Ti6CdCu2 (Fmmm)

This crystal was built from Ti2Ir (I4/mmm; itself a constructed crystal) by replacing Ir by Cd, then replacing 66.7% of the Cd by Cu in an ordered pattern.

Method
Structure relaxed by r2SCAN in our DFT code. Also run on that structure: all-electron LDA (VWN) (FLEUR). Relaxed separately: PBEsol (our DFT code) and the machine-learned potential MACE-MPA-0.

Computing times, on virtual CPUs of a shared AMD EPYC server
Method | k-points | One run
r2SCAN (our DFT code) | 8×8×8 | 1.9 min on 1 CPU
PBEsol (our DFT code) | 8×8×8 | 60 s on 1 CPU
LDA (VWN) (FLEUR) | 8×8×8 | not given
MACE-MPA-0 | n/a | under 1 s on 1 CPU
PBEsol+DMFT (w2dynamics) | 10×10×10 | not given
One run is the wall time to compute the 9-atom cell from scratch, at fixed geometry with those k-points, plus any analysis of its bands, orbitals and charges, which differs between methods. DMFT's k-points and times are for primitive cells, which can have fewer atoms, and one run covers its bands and all the iterations of its loop.

The density of states is a broadened average over interpolated bands, and can be 20% or more from the value at the Fermi level itself.

Structure
The crystal is orthorhombic (Fmmm). Its primitive cell in extended XYZ format, in Å:
9
Lattice="2.9265 2.9265 0 2.955 -5.8815 0 -1.4632 -1.4632 -5.6409" pbc="T T T"
Ti 1.463 1.463 -1.909
Ti 4.376 -1.45 -1.856
Ti 1.505 -1.505 -1.856
Ti 0.042 -2.968 -3.785
Ti 0 0 -3.731
Ti 2.913 -2.913 -3.785
Cd 0 0 0
Cu 2.916 -2.916 0
Cu 2.966 -0.039 0

Properties
Formation energy (eV/atom): r2SCAN gives −0.066, PBEsol gives −0.068, MACE-MPA-0 gives −0.055
Volume per atom (Å³): r2SCAN gives 16.21, PBEsol gives 15.78, MACE-MPA-0 gives 16.33
Bulk modulus (GPa): PBEsol gives 124, MACE-MPA-0 gives 118
Density of states within 0.4 eV of E_F (states/eV per atom): r2SCAN gives 0.88, PBEsol gives 0.96, LDA (VWN) gives 1.01
Shear modulus (GPa): PBEsol gives 43, MACE-MPA-0 gives 40
Debye temperature from elasticity (K): PBEsol gives 354, MACE-MPA-0 gives 343

It has no band gap in r2SCAN, and the states at the Fermi level are mainly Ti d. Dynamical mean-field theory (PBEsol+DMFT in w2dynamics; U = 3.7 eV and J = 0.57 eV on Ti d) describes the paramagnet at 600 K. Such results depend on U and J. The paramagnet is a Fermi liquid. It has a mass enhancement of 1.2 and no large unscreened d moment.

Stability
At 0 K, r2SCAN finds no imaginary vibration at the zone centre.